Relaxed structures: P-3m1 Ni2In3(0001) on Pnma BaSi2O5(100)

2 cells of Ni2In3(0001) on 1 of BaSi2O5(100), with [11-20] along [001]; the film is strained by +4.7% and +1.0% in the plane and −1.0% along its normal. The learned potential PET-MAD placed the film on the substrate, for up to three pairs of terminations. DFT then relaxed up to 6 Å on each side of the interface, with the rest of the substrate held and the rest of the film rigid, and the same atoms of each slab alone.

The interface (6 Ba, 18 In, 12 Ni, 30 O and 12 Si atoms), relaxed in r2SCAN+rVV10:
78
Lattice="4.5807 0 0 0 7.658 0 0 0 48" pbc="T T F"
Ba 3.262 1.917 6.592
O 1.184 0.407 6.938
O 1.185 3.424 6.941
O 0.204 5.745 7.913
Si 0.653 4.213 8.196
Si 0.653 7.277 8.194
O 3.881 0.405 8.723
O 3.877 3.428 8.722
O 1.588 4.273 9.546
O 1.592 7.214 9.543
Si 2.921 0.359 10.046
Si 2.919 3.472 10.046
O 2.478 1.915 10.326
O 3.498 4.107 11.366
O 3.498 7.38 11.366
Ba 0.996 5.743 11.937
Ba 3.584 1.914 13.112
O 1.083 0.278 13.682
O 1.083 3.551 13.682
O 2.148 5.743 14.704
Si 1.669 4.201 14.998
Si 1.669 7.286 14.998
O 2.99 0.453 15.494
O 2.99 3.376 15.494
O 0.7 4.282 16.314
O 0.7 7.205 16.314
Si 3.959 0.372 16.81
Si 3.959 3.457 16.81
O 4.438 1.914 17.104
O 3.373 4.107 18.126
O 3.373 7.38 18.126
Ba 1.294 5.743 18.696
Ba 3.287 1.914 19.871
O 1.134 0.273 20.37
O 1.247 3.534 20.517
O 0.191 5.726 21.51
Si 0.559 7.315 21.704
Si 0.713 4.203 21.842
O 3.773 0.448 22.131
O 4.03 3.378 22.459
O 1.48 7.366 23.038
O 1.739 4.321 23.123
Si 2.894 0.386 23.516
Si 2.993 3.431 23.718
O 2.503 1.909 23.928
O 3.459 7.149 24.673
O 3.475 4.135 25.073
Ba 1.01 5.863 25.227
In 3.379 3.977 27.355
In 1.233 0.778 27.533
Ni 1.112 3.164 28.497
Ni 3.426 6.928 28.509
In 1.143 5.705 29.102
In 3.47 1.786 29.38
Ni 3.453 4.421 29.957
Ni 1.169 0.561 30.097
In 1.169 3.162 31.072
In 3.45 6.899 31.083
In 1.161 0.516 32.612
In 3.451 4.345 32.612
Ni 1.161 3.07 33.739
Ni 3.451 6.899 33.739
In 3.452 1.807 34.461
In 1.162 5.636 34.461
Ni 1.162 0.545 35.188
Ni 3.453 4.374 35.188
In 1.161 3.101 36.314
In 3.452 6.93 36.314
In 1.163 0.5 37.83
In 3.453 4.329 37.83
Ni 1.164 3.049 38.876
Ni 3.454 6.877 38.876
In 3.46 1.789 39.726
In 1.17 5.618 39.726
Ni 1.177 0.539 40.39
Ni 3.467 4.368 40.39
In 1.177 3.056 41.474
In 3.468 6.885 41.474

The slab of Pnma BaSi2O5(100) alone (6 Ba, 30 O and 12 Si atoms), relaxed in r2SCAN+rVV10:
48
Lattice="4.5807 0 0 0 7.658 0 0 0 32" pbc="T T F"
Ba 3.262 1.917 6.697
O 1.184 0.407 7.042
O 1.185 3.424 7.045
O 0.204 5.745 8.017
Si 0.653 4.213 8.3
Si 0.653 7.277 8.299
O 3.881 0.405 8.827
O 3.877 3.428 8.826
O 1.592 7.214 9.647
O 1.588 4.273 9.651
Si 2.921 0.359 10.15
Si 2.919 3.472 10.151
O 2.478 1.915 10.43
O 3.498 4.107 11.471
O 3.498 7.38 11.471
Ba 0.996 5.743 12.041
Ba 3.584 1.914 13.216
O 1.083 0.278 13.787
O 1.083 3.551 13.787
O 2.148 5.743 14.808
Si 1.669 4.201 15.102
Si 1.669 7.286 15.102
O 2.99 0.453 15.598
O 2.99 3.376 15.598
O 0.7 4.282 16.418
O 0.7 7.205 16.418
Si 3.959 0.372 16.915
Si 3.959 3.457 16.915
O 4.438 1.914 17.209
O 3.373 4.107 18.23
O 3.373 7.38 18.23
Ba 1.294 5.743 18.8
Ba 3.287 1.914 19.976
O 1.181 0.288 20.539
O 1.181 3.541 20.538
O 0.162 5.743 21.585
Si 0.609 4.186 21.859
Si 0.609 7.3 21.86
O 3.861 0.446 22.362
O 3.862 3.381 22.362
O 1.574 4.239 23.18
O 1.573 7.247 23.181
Si 2.922 0.386 23.707
Si 2.923 3.442 23.707
O 2.461 1.914 23.998
O 3.461 4.233 24.961
O 3.461 7.253 24.962
Ba 0.958 5.743 25.298

The strained slab of P-3m1 Ni2In3(0001) alone (18 In and 12 Ni atoms), relaxed in r2SCAN+rVV10:
30
Lattice="4.5807 0 0 0 7.658 0 0 0 28" pbc="T T F"
In 1.199 0.621 7.001
In 3.489 4.45 7.001
Ni 1.198 3.152 8.03
Ni 3.488 6.981 8.03
In 3.489 1.885 8.732
In 1.198 5.714 8.732
Ni 1.199 0.617 9.592
Ni 3.489 4.446 9.592
In 1.198 3.163 10.606
In 3.489 6.992 10.606
In 1.198 0.569 12.149
In 3.489 4.398 12.149
Ni 1.198 3.122 13.275
Ni 3.488 6.951 13.275
In 3.489 1.859 13.997
In 1.199 5.688 13.997
Ni 1.2 0.597 14.724
Ni 3.49 4.426 14.724
In 1.199 3.153 15.851
In 3.489 6.982 15.851
In 1.2 0.552 17.366
In 3.491 4.381 17.366
Ni 1.201 3.101 18.413
Ni 3.492 6.93 18.413
In 3.497 1.841 19.263
In 1.207 5.67 19.263
Ni 1.214 0.591 19.926
Ni 3.504 4.42 19.926
In 1.215 3.108 21.011
In 3.505 6.937 21.011
